Relaxed structures from a DFT study of the reaction C2H2(g) → C2H2* (addition to dangling bonds; one C atom bonds to each site) at the two atoms of the upper terrace's last dimer (bare Si and bare Si) on clean Si(001)-2×1 with rebonded SB steps

They can include metastable forms and reference structures, such as a clean host or a free molecule. Learned potentials proposed many of the starting structures, and made any amorphous part.

A slab (C2H66Si204), relaxed in r2SCAN+rVV10 with the first 128 atoms held:
272
Lattice="15.3748 0 0 0 30.7495 0 0 0 25" pbc="T T F"
H 1.922 0.789 6
H 5.766 0.789 6
H 9.609 0.789 6
H 13.453 0.789 6
H 1.922 3.055 6
H 5.766 3.055 6
H 9.609 3.055 6
H 13.453 3.055 6
H 1.922 4.633 6
H 5.766 4.633 6
H 9.609 4.633 6
H 13.453 4.633 6
H 1.922 6.899 6
H 5.766 6.899 6
H 9.609 6.899 6
H 13.453 6.899 6
H 1.922 8.476 6
H 5.766 8.476 6
H 9.609 8.476 6
H 13.453 8.476 6
H 1.922 10.742 6
H 5.766 10.742 6
H 9.609 10.742 6
H 13.453 10.742 6
H 1.922 12.32 6
H 5.766 12.32 6
H 9.609 12.32 6
H 13.453 12.32 6
H 1.922 14.586 6
H 5.766 14.586 6
H 9.609 14.586 6
H 13.453 14.586 6
H 1.922 16.164 6
H 5.766 16.164 6
H 9.609 16.164 6
H 13.453 16.164 6
H 1.922 18.43 6
H 5.766 18.43 6
H 9.609 18.43 6
H 13.453 18.43 6
H 1.922 20.007 6
H 5.766 20.007 6
H 9.609 20.007 6
H 13.453 20.007 6
H 1.922 22.273 6
H 5.766 22.273 6
H 9.609 22.273 6
H 13.453 22.273 6
H 1.922 23.851 6
H 5.766 23.851 6
H 9.609 23.851 6
H 13.453 23.851 6
H 1.922 26.117 6
H 5.766 26.117 6
H 9.609 26.117 6
H 13.453 26.117 6
H 1.922 27.695 6
H 5.766 27.695 6
H 9.609 27.695 6
H 13.453 27.695 6
H 1.922 29.961 6
H 5.766 29.961 6
H 9.609 29.961 6
H 13.453 29.961 6
Si 1.922 1.922 6.968
Si 5.766 1.922 6.968
Si 9.609 1.922 6.968
Si 13.453 1.922 6.968
Si 1.922 5.766 6.968
Si 5.766 5.766 6.968
Si 9.609 5.766 6.968
Si 13.453 5.766 6.968
Si 1.922 9.609 6.968
Si 5.766 9.609 6.968
Si 9.609 9.609 6.968
Si 13.453 9.609 6.968
Si 1.922 13.453 6.968
Si 5.766 13.453 6.968
Si 9.609 13.453 6.968
Si 13.453 13.453 6.968
Si 1.922 17.297 6.968
Si 5.766 17.297 6.968
Si 9.609 17.297 6.968
Si 13.453 17.297 6.968
Si 1.922 21.14 6.968
Si 5.766 21.14 6.968
Si 9.609 21.14 6.968
Si 13.453 21.14 6.968
Si 1.922 24.984 6.968
Si 5.766 24.984 6.968
Si 9.609 24.984 6.968
Si 13.453 24.984 6.968
Si 1.922 28.828 6.968
Si 5.766 28.828 6.968
Si 9.609 28.828 6.968
Si 13.453 28.828 6.968
Si 0 1.922 8.327
Si 3.844 1.922 8.327
Si 7.687 1.922 8.327
Si 11.531 1.922 8.327
Si 0 5.766 8.327
Si 3.844 5.766 8.327
Si 7.687 5.766 8.327
Si 11.531 5.766 8.327
Si 0 9.609 8.327
Si 3.844 9.609 8.327
Si 7.687 9.609 8.327
Si 11.531 9.609 8.327
Si 0 13.453 8.327
Si 3.844 13.453 8.327
Si 7.687 13.453 8.327
Si 11.531 13.453 8.327
Si 0 17.297 8.327
Si 3.844 17.297 8.327
Si 7.687 17.297 8.327
Si 11.531 17.297 8.327
Si 0 21.14 8.327
Si 3.844 21.14 8.327
Si 7.687 21.14 8.327
Si 11.531 21.14 8.327
Si 0 24.984 8.327
Si 3.844 24.984 8.327
Si 7.687 24.984 8.327
Si 11.531 24.984 8.327
Si 0 28.828 8.327
Si 3.844 28.828 8.327
Si 7.687 28.828 8.327
Si 11.531 28.828 8.327
Si 0 3.833 9.616
Si 7.688 3.834 9.615
Si 3.843 3.853 9.614
Si 11.531 3.854 9.614
Si 3.841 11.51 9.599
Si 7.676 11.538 9.632
Si 15.357 11.525 9.608
Si 0.011 26.907 9.619
Si 3.892 26.922 9.62
Si 7.701 26.907 9.619
Si 11.576 26.922 9.62
Si 11.504 11.534 9.664
Si 3.856 15.374 9.667
Si 7.66 15.369 9.673
Si 11.562 15.378 9.664
Si 15.35 15.377 9.668
Si 3.874 19.222 9.707
Si 7.676 19.214 9.716
Si 11.576 19.217 9.712
Si 15.354 19.22 9.705
Si 3.853 23.06 9.674
Si 7.65 23.063 9.668
Si 11.538 23.058 9.677
Si 15.336 23.061 9.674
Si 0 7.704 9.795
Si 3.838 7.705 9.774
Si 7.692 7.705 9.795
Si 11.542 7.707 9.776
Si 3.841 30.735 9.794
Si 7.686 30.722 9.784
Si 11.528 30.735 9.794
Si 15.373 30.723 9.784
Si 1.922 3.841 10.939
Si 5.765 3.838 10.937
Si 9.61 3.844 10.939
Si 13.452 3.843 10.939
Si 1.917 11.483 10.883
Si 5.745 11.545 10.923
Si 9.618 15.386 10.943
Si 1.954 26.944 10.886
Si 9.64 26.928 10.89
Si 9.55 11.581 11.013
Si 13.461 11.56 10.954
Si 1.915 15.356 10.961
Si 1.924 19.218 11.011
Si 9.633 19.194 11.023
Si 1.905 23.079 10.962
Si 9.586 23.064 10.962
Si 5.805 26.863 10.974
Si 13.488 26.86 10.973
Si 5.749 15.402 11.069
Si 13.455 15.423 11.076
Si 5.749 23.024 11.079
Si 13.432 23.017 11.088
Si 1.927 7.73 11.227
Si 5.755 7.729 11.21
Si 9.631 7.738 11.22
Si 13.451 7.752 11.233
Si 5.769 19.224 11.159
Si 13.476 19.222 11.173
Si 1.912 30.698 11.228
Si 5.77 30.682 11.228
Si 9.6 30.695 11.23
Si 13.455 30.683 11.228
Si 1.919 13.383 12.194
Si 1.928 25.048 12.203
Si 9.62 25.031 12.209
Si 5.664 13.416 12.304
Si 13.433 13.446 12.316
Si 9.65 17.246 12.338
Si 1.915 17.264 12.315
Si 1.906 21.171 12.311
Si 9.605 21.154 12.307
Si 9.651 13.544 12.367
Si 5.739 24.979 12.361
Si 13.424 24.976 12.359
Si 1.815 2.006 12.456
Si 5.869 1.998 12.454
Si 9.502 2.008 12.456
Si 13.554 2 12.454
Si 2.034 5.674 12.457
Si 5.657 5.676 12.453
Si 9.723 5.68 12.458
Si 13.347 5.684 12.455
Si 2.027 9.784 12.534
Si 5.652 9.789 12.502
Si 5.765 17.269 12.516
Si 2 28.641 12.538
Si 9.687 28.632 12.545
Si 9.776 9.782 12.563
Si 13.373 9.818 12.556
Si 13.47 17.276 12.552
Si 5.779 21.173 12.551
Si 13.462 21.167 12.568
Si 5.667 28.621 12.557
Si 13.351 28.619 12.556
Si 3.843 2.898 13.192
Si 11.53 2.9 13.192
Si 0.001 4.787 13.187
Si 7.689 4.787 13.183
Si 7.72 10.593 13.257
Si 0.022 10.703 13.335
Si 15.37 27.727 13.35
Si 7.684 27.72 13.358
Si 3.777 12.906 13.599
Si 7.567 12.983 13.592
Si 0.03 13.156 13.553
Si 0.039 25.273 13.572
Si 7.732 25.256 13.575
Si 11.486 25.45 13.622
Si 3.805 25.505 13.613
Si 11.556 13.052 13.665
Si 7.763 17.024 13.77
Si 0.111 17.117 13.827
Si 3.764 17.136 13.791
Si 11.478 17.115 13.842
Si 11.423 21.198 13.808
Si 0.112 21.327 13.837
Si 3.75 21.318 13.794
Si 7.8 21.324 13.824
Si 7.684 2.559 13.902
Si 15.371 2.559 13.898
Si 3.847 5.127 13.909
Si 11.536 5.129 13.909
Si 3.837 10.418 13.986
Si 11.568 10.519 14
Si 3.815 27.995 13.986
Si 11.503 27.963 13.981
Si 2.915 14.95 14.378
Si 10.603 23.408 14.428
Si 2.874 23.495 14.403
Si 8.717 14.822 14.484
Si 8.58 19.15 14.529
Si 2.913 19.225 14.532
Si 0.693 19.219 14.83
Si 0.695 15.028 14.947
Si 10.801 19.161 14.907
Si 0.652 23.41 15.025
Si 8.373 23.386 15.014
Si 11.625 15.007 15.093
C 12.842 15.086 16.478
C 11.583 15.082 16.909
H 13.814 15.114 16.964
H 11.077 15.104 17.868

A slab (C2H66Si204), relaxed in r2SCAN+rVV10 with the first 128 atoms held:
272
Lattice="15.3748 0 0 0 30.7495 0 0 0 25" pbc="T T F"
H 1.922 0.789 6
H 5.766 0.789 6
H 9.609 0.789 6
H 13.453 0.789 6
H 1.922 3.055 6
H 5.766 3.055 6
H 9.609 3.055 6
H 13.453 3.055 6
H 1.922 4.633 6
H 5.766 4.633 6
H 9.609 4.633 6
H 13.453 4.633 6
H 1.922 6.899 6
H 5.766 6.899 6
H 9.609 6.899 6
H 13.453 6.899 6
H 1.922 8.476 6
H 5.766 8.476 6
H 9.609 8.476 6
H 13.453 8.476 6
H 1.922 10.742 6
H 5.766 10.742 6
H 9.609 10.742 6
H 13.453 10.742 6
H 1.922 12.32 6
H 5.766 12.32 6
H 9.609 12.32 6
H 13.453 12.32 6
H 1.922 14.586 6
H 5.766 14.586 6
H 9.609 14.586 6
H 13.453 14.586 6
H 1.922 16.164 6
H 5.766 16.164 6
H 9.609 16.164 6
H 13.453 16.164 6
H 1.922 18.43 6
H 5.766 18.43 6
H 9.609 18.43 6
H 13.453 18.43 6
H 1.922 20.007 6
H 5.766 20.007 6
H 9.609 20.007 6
H 13.453 20.007 6
H 1.922 22.273 6
H 5.766 22.273 6
H 9.609 22.273 6
H 13.453 22.273 6
H 1.922 23.851 6
H 5.766 23.851 6
H 9.609 23.851 6
H 13.453 23.851 6
H 1.922 26.117 6
H 5.766 26.117 6
H 9.609 26.117 6
H 13.453 26.117 6
H 1.922 27.695 6
H 5.766 27.695 6
H 9.609 27.695 6
H 13.453 27.695 6
H 1.922 29.961 6
H 5.766 29.961 6
H 9.609 29.961 6
H 13.453 29.961 6
Si 1.922 1.922 6.968
Si 5.766 1.922 6.968
Si 9.609 1.922 6.968
Si 13.453 1.922 6.968
Si 1.922 5.766 6.968
Si 5.766 5.766 6.968
Si 9.609 5.766 6.968
Si 13.453 5.766 6.968
Si 1.922 9.609 6.968
Si 5.766 9.609 6.968
Si 9.609 9.609 6.968
Si 13.453 9.609 6.968
Si 1.922 13.453 6.968
Si 5.766 13.453 6.968
Si 9.609 13.453 6.968
Si 13.453 13.453 6.968
Si 1.922 17.297 6.968
Si 5.766 17.297 6.968
Si 9.609 17.297 6.968
Si 13.453 17.297 6.968
Si 1.922 21.14 6.968
Si 5.766 21.14 6.968
Si 9.609 21.14 6.968
Si 13.453 21.14 6.968
Si 1.922 24.984 6.968
Si 5.766 24.984 6.968
Si 9.609 24.984 6.968
Si 13.453 24.984 6.968
Si 1.922 28.828 6.968
Si 5.766 28.828 6.968
Si 9.609 28.828 6.968
Si 13.453 28.828 6.968
Si 0 1.922 8.327
Si 3.844 1.922 8.327
Si 7.687 1.922 8.327
Si 11.531 1.922 8.327
Si 0 5.766 8.327
Si 3.844 5.766 8.327
Si 7.687 5.766 8.327
Si 11.531 5.766 8.327
Si 0 9.609 8.327
Si 3.844 9.609 8.327
Si 7.687 9.609 8.327
Si 11.531 9.609 8.327
Si 0 13.453 8.327
Si 3.844 13.453 8.327
Si 7.687 13.453 8.327
Si 11.531 13.453 8.327
Si 0 17.297 8.327
Si 3.844 17.297 8.327
Si 7.687 17.297 8.327
Si 11.531 17.297 8.327
Si 0 21.14 8.327
Si 3.844 21.14 8.327
Si 7.687 21.14 8.327
Si 11.531 21.14 8.327
Si 0 24.984 8.327
Si 3.844 24.984 8.327
Si 7.687 24.984 8.327
Si 11.531 24.984 8.327
Si 0 28.828 8.327
Si 3.844 28.828 8.327
Si 7.687 28.828 8.327
Si 11.531 28.828 8.327
Si -0.001 3.834 9.616
Si 7.687 3.834 9.616
Si 3.844 3.854 9.615
Si 11.53 3.854 9.615
Si 0.017 11.528 9.617
Si 3.883 11.515 9.608
Si 7.711 11.536 9.643
Si 11.569 11.522 9.626
Si 0.01 26.907 9.618
Si 3.889 26.922 9.618
Si 7.698 26.908 9.619
Si 11.574 26.922 9.62
Si 3.852 15.374 9.672
Si 7.642 15.371 9.663
Si 11.555 15.373 9.66
Si 15.345 15.371 9.67
Si 3.865 19.219 9.711
Si 7.647 19.219 9.707
Si 11.56 19.218 9.717
Si 15.343 19.218 9.708
Si 3.854 23.059 9.675
Si 7.656 23.061 9.675
Si 11.54 23.059 9.675
Si 15.34 23.062 9.672
Si 0.001 7.703 9.793
Si 3.844 7.709 9.783
Si 7.684 7.707 9.799
Si 11.526 7.711 9.783
Si 3.84 30.736 9.793
Si 7.685 30.724 9.783
Si 11.527 30.737 9.794
Si 15.372 30.724 9.784
Si 1.922 3.842 10.938
Si 5.765 3.845 10.94
Si 13.451 3.843 10.939
Si 9.608 3.851 10.939
Si 1.956 11.481 10.888
Si 9.656 11.535 10.945
Si 9.6 15.359 10.917
Si 1.952 26.945 10.886
Si 9.637 26.945 10.891
Si 5.784 11.55 10.954
Si 13.491 11.557 10.958
Si 1.908 15.35 10.967
Si 1.913 19.214 11.013
Si 9.596 19.224 11.006
Si 1.906 23.078 10.964
Si 9.596 23.074 10.972
Si 5.801 26.866 10.971
Si 13.487 26.865 10.971
Si 5.744 15.393 11.082
Si 13.442 15.397 11.076
Si 5.751 23.02 11.083
Si 13.435 23.022 11.082
Si 1.926 7.733 11.226
Si 13.447 7.745 11.22
Si 5.757 7.759 11.233
Si 9.61 7.755 11.235
Si 5.755 19.217 11.174
Si 13.456 19.214 11.18
Si 1.911 30.702 11.228
Si 5.768 30.689 11.227
Si 9.598 30.706 11.229
Si 13.455 30.688 11.227
Si 1.93 13.377 12.203
Si 1.925 25.048 12.203
Si 9.618 25.046 12.207
Si 5.707 13.422 12.344
Si 13.447 13.432 12.35
Si 9.61 13.466 12.271
Si 1.901 17.261 12.315
Si 9.584 17.251 12.261
Si 1.9 21.167 12.313
Si 9.591 21.166 12.327
Si 5.729 24.982 12.356
Si 13.421 24.982 12.358
Si 1.815 2.01 12.457
Si 5.869 2.004 12.455
Si 9.499 2.016 12.457
Si 13.552 2.003 12.455
Si 2.03 5.676 12.456
Si 5.657 5.689 12.454
Si 9.714 5.688 12.457
Si 13.344 5.685 12.453
Si 2.021 9.783 12.542
Si 5.654 9.826 12.543
Si 13.352 9.802 12.54
Si 13.471 17.246 12.544
Si 5.755 17.252 12.537
Si 1.999 28.644 12.537
Si 9.685 28.646 12.541
Si 9.694 9.816 12.57
Si 5.771 21.169 12.561
Si 13.464 21.172 12.559
Si 5.663 28.627 12.552
Si 13.35 28.625 12.552
Si 3.843 2.901 13.192
Si 11.528 2.905 13.191
Si 7.684 4.791 13.187
Si 15.372 4.792 13.186
Si 0.006 10.689 13.327
Si 15.369 27.73 13.347
Si 7.676 10.641 13.447
Si 7.681 27.738 13.359
Si 11.548 12.847 13.623
Si 3.792 12.904 13.621
Si 0.05 13.141 13.572
Si 7.672 13.062 13.568
Si 0.036 25.275 13.571
Si 7.72 25.273 13.566
Si 3.799 25.503 13.615
Si 11.489 25.495 13.616
Si 11.425 17.072 13.744
Si 0.104 17.09 13.837
Si 3.741 17.113 13.802
Si 7.787 17.15 13.774
Si 0.106 21.331 13.837
Si 3.74 21.306 13.8
Si 7.789 21.279 13.846
Si 11.439 21.277 13.812
Si 7.683 2.562 13.906
Si 15.37 2.564 13.897
Si 3.845 5.13 13.905
Si 11.53 5.135 13.904
Si 3.819 10.419 14.005
Si 11.53 10.391 14.007
Si 3.813 27.994 13.981
Si 11.503 27.99 13.981
Si 10.621 14.854 14.336
Si 2.875 14.925 14.398
Si 2.872 23.489 14.405
Si 10.583 23.465 14.407
Si 2.909 19.21 14.545
Si 10.561 19.164 14.492
Si 0.687 19.211 14.8
Si 8.316 15.02 14.873
Si 8.344 19.179 14.933
Si 0.652 15.01 15.022
Si 0.649 23.412 15.025
Si 8.356 23.383 14.959
C 7.925 15.133 16.792
H 7.616 17.327 17.128
H 7.938 14.16 17.279
C 7.668 16.264 17.334

A slab (C2H66Si204), relaxed in r2SCAN+rVV10 with the first 128 atoms held:
272
Lattice="15.3748 0 0 0 30.7495 0 0 0 25" pbc="T T F"
H 1.922 0.789 6
H 5.766 0.789 6
H 9.609 0.789 6
H 13.453 0.789 6
H 1.922 3.055 6
H 5.766 3.055 6
H 9.609 3.055 6
H 13.453 3.055 6
H 1.922 4.633 6
H 5.766 4.633 6
H 9.609 4.633 6
H 13.453 4.633 6
H 1.922 6.899 6
H 5.766 6.899 6
H 9.609 6.899 6
H 13.453 6.899 6
H 1.922 8.476 6
H 5.766 8.476 6
H 9.609 8.476 6
H 13.453 8.476 6
H 1.922 10.742 6
H 5.766 10.742 6
H 9.609 10.742 6
H 13.453 10.742 6
H 1.922 12.32 6
H 5.766 12.32 6
H 9.609 12.32 6
H 13.453 12.32 6
H 1.922 14.586 6
H 5.766 14.586 6
H 9.609 14.586 6
H 13.453 14.586 6
H 1.922 16.164 6
H 5.766 16.164 6
H 9.609 16.164 6
H 13.453 16.164 6
H 1.922 18.43 6
H 5.766 18.43 6
H 9.609 18.43 6
H 13.453 18.43 6
H 1.922 20.007 6
H 5.766 20.007 6
H 9.609 20.007 6
H 13.453 20.007 6
H 1.922 22.273 6
H 5.766 22.273 6
H 9.609 22.273 6
H 13.453 22.273 6
H 1.922 23.851 6
H 5.766 23.851 6
H 9.609 23.851 6
H 13.453 23.851 6
H 1.922 26.117 6
H 5.766 26.117 6
H 9.609 26.117 6
H 13.453 26.117 6
H 1.922 27.695 6
H 5.766 27.695 6
H 9.609 27.695 6
H 13.453 27.695 6
H 1.922 29.961 6
H 5.766 29.961 6
H 9.609 29.961 6
H 13.453 29.961 6
Si 1.922 1.922 6.968
Si 5.766 1.922 6.968
Si 9.609 1.922 6.968
Si 13.453 1.922 6.968
Si 1.922 5.766 6.968
Si 5.766 5.766 6.968
Si 9.609 5.766 6.968
Si 13.453 5.766 6.968
Si 1.922 9.609 6.968
Si 5.766 9.609 6.968
Si 9.609 9.609 6.968
Si 13.453 9.609 6.968
Si 1.922 13.453 6.968
Si 5.766 13.453 6.968
Si 9.609 13.453 6.968
Si 13.453 13.453 6.968
Si 1.922 17.297 6.968
Si 5.766 17.297 6.968
Si 9.609 17.297 6.968
Si 13.453 17.297 6.968
Si 1.922 21.14 6.968
Si 5.766 21.14 6.968
Si 9.609 21.14 6.968
Si 13.453 21.14 6.968
Si 1.922 24.984 6.968
Si 5.766 24.984 6.968
Si 9.609 24.984 6.968
Si 13.453 24.984 6.968
Si 1.922 28.828 6.968
Si 5.766 28.828 6.968
Si 9.609 28.828 6.968
Si 13.453 28.828 6.968
Si 0 1.922 8.327
Si 3.844 1.922 8.327
Si 7.687 1.922 8.327
Si 11.531 1.922 8.327
Si 0 5.766 8.327
Si 3.844 5.766 8.327
Si 7.687 5.766 8.327
Si 11.531 5.766 8.327
Si 0 9.609 8.327
Si 3.844 9.609 8.327
Si 7.687 9.609 8.327
Si 11.531 9.609 8.327
Si 0 13.453 8.327
Si 3.844 13.453 8.327
Si 7.687 13.453 8.327
Si 11.531 13.453 8.327
Si 0 17.297 8.327
Si 3.844 17.297 8.327
Si 7.687 17.297 8.327
Si 11.531 17.297 8.327
Si 0 21.14 8.327
Si 3.844 21.14 8.327
Si 7.687 21.14 8.327
Si 11.531 21.14 8.327
Si 0 24.984 8.327
Si 3.844 24.984 8.327
Si 7.687 24.984 8.327
Si 11.531 24.984 8.327
Si 0 28.828 8.327
Si 3.844 28.828 8.327
Si 7.687 28.828 8.327
Si 11.531 28.828 8.327
Si -0.001 3.834 9.616
Si 7.687 3.834 9.616
Si 3.842 3.854 9.615
Si 11.53 3.854 9.615
Si 0.001 11.529 9.617
Si 3.881 11.513 9.615
Si 7.683 11.526 9.613
Si 11.562 11.516 9.629
Si 0.013 26.907 9.618
Si 3.891 26.923 9.618
Si 7.701 26.907 9.618
Si 11.578 26.923 9.618
Si 3.857 15.377 9.673
Si 7.666 15.375 9.677
Si 11.548 15.379 9.671
Si 15.345 15.376 9.669
Si 3.869 19.221 9.712
Si 7.658 19.216 9.713
Si 11.559 19.217 9.719
Si 15.342 19.219 9.709
Si 3.853 23.06 9.674
Si 7.652 23.063 9.671
Si 11.54 23.06 9.673
Si 15.34 23.063 9.671
Si 3.838 7.708 9.78
Si 7.688 7.705 9.796
Si 11.531 7.708 9.78
Si 15.37 7.706 9.798
Si 3.84 30.736 9.793
Si 7.685 30.724 9.783
Si 11.528 30.736 9.793
Si 15.372 30.724 9.783
Si 1.921 3.844 10.939
Si 5.764 3.842 10.938
Si 9.609 3.842 10.939
Si 13.451 3.845 10.939
Si 1.946 11.491 10.88
Si 9.61 11.484 10.89
Si 1.955 26.946 10.886
Si 9.643 26.939 10.888
Si 5.79 11.566 10.965
Si 13.482 11.567 10.976
Si 1.91 15.359 10.961
Si 9.611 15.352 10.972
Si 1.915 19.221 11.011
Si 9.604 19.196 11.024
Si 1.906 23.081 10.963
Si 9.591 23.071 10.962
Si 5.803 26.867 10.971
Si 13.49 26.867 10.971
Si 5.755 15.411 11.076
Si 13.444 15.416 11.074
Si 5.749 23.027 11.081
Si 13.435 23.026 11.079
Si 1.922 7.737 11.229
Si 5.755 7.744 11.223
Si 9.617 7.732 11.226
Si 13.442 7.757 11.236
Si 5.762 19.226 11.174
Si 13.457 19.22 11.183
Si 1.91 30.703 11.228
Si 5.768 30.687 11.226
Si 9.598 30.699 11.228
Si 13.455 30.687 11.226
Si 1.924 13.387 12.196
Si 9.625 13.374 12.193
Si 9.614 25.041 12.204
Si 1.926 25.051 12.203
Si 5.732 13.45 12.348
Si 13.411 13.458 12.344
Si 9.607 17.248 12.341
Si 1.903 17.267 12.311
Si 1.901 21.172 12.312
Si 9.588 21.161 12.312
Si 5.733 24.986 12.358
Si 13.422 24.984 12.357
Si 1.812 2.01 12.457
Si 5.865 2.002 12.454
Si 9.5 2.007 12.457
Si 13.553 2.002 12.454
Si 2.028 5.679 12.457
Si 5.655 5.683 12.455
Si 9.718 5.676 12.457
Si 13.342 5.687 12.456
Si 2.005 9.798 12.533
Si 5.649 9.802 12.547
Si 9.725 9.784 12.536
Si 5.761 17.269 12.542
Si 1.998 28.645 12.537
Si 9.687 28.641 12.539
Si 13.336 9.817 12.574
Si 13.465 17.262 12.558
Si 5.776 21.181 12.561
Si 13.464 21.181 12.558
Si 5.661 28.627 12.553
Si 13.348 28.626 12.553
Si 3.84 2.902 13.192
Si 11.529 2.9 13.192
Si 7.685 4.788 13.186
Si 15.371 4.79 13.187
Si 7.697 10.655 13.307
Si 15.365 10.704 13.34
Si 7.681 27.733 13.349
Si 15.368 27.733 13.348
Si 3.799 12.935 13.605
Si 11.476 13.013 13.604
Si 7.716 13.111 13.554
Si 0.029 13.163 13.554
Si 0.037 25.278 13.571
Si 7.724 25.276 13.57
Si 3.802 25.507 13.614
Si 11.489 25.496 13.614
Si 0.108 17.105 13.832
Si 3.741 17.128 13.798
Si 11.457 17.1 13.831
Si 7.767 17.167 13.824
Si 0.106 21.335 13.836
Si 3.743 21.315 13.798
Si 7.797 21.339 13.839
Si 11.429 21.296 13.794
Si 7.681 2.56 13.899
Si 15.369 2.561 13.9
Si 3.843 5.13 13.907
Si 11.531 5.128 13.907
Si 3.812 10.447 13.989
Si 11.507 10.496 14.01
Si 3.813 27.997 13.985
Si 11.501 27.991 13.986
Si 2.873 14.946 14.403
Si 2.872 23.495 14.406
Si 10.564 23.481 14.408
Si 2.905 19.222 14.542
Si 10.625 19.195 14.575
Si 8.428 15.044 14.841
Si 10.801 14.982 14.825
Si 0.684 19.22 14.814
Si 8.402 19.237 14.834
Si 0.649 15.021 15.011
Si 0.65 23.416 15.024
Si 8.34 23.416 15.021
C 8.939 15.045 16.665
C 10.288 15.024 16.654
H 10.897 15.031 17.557
H 8.342 15.07 17.575
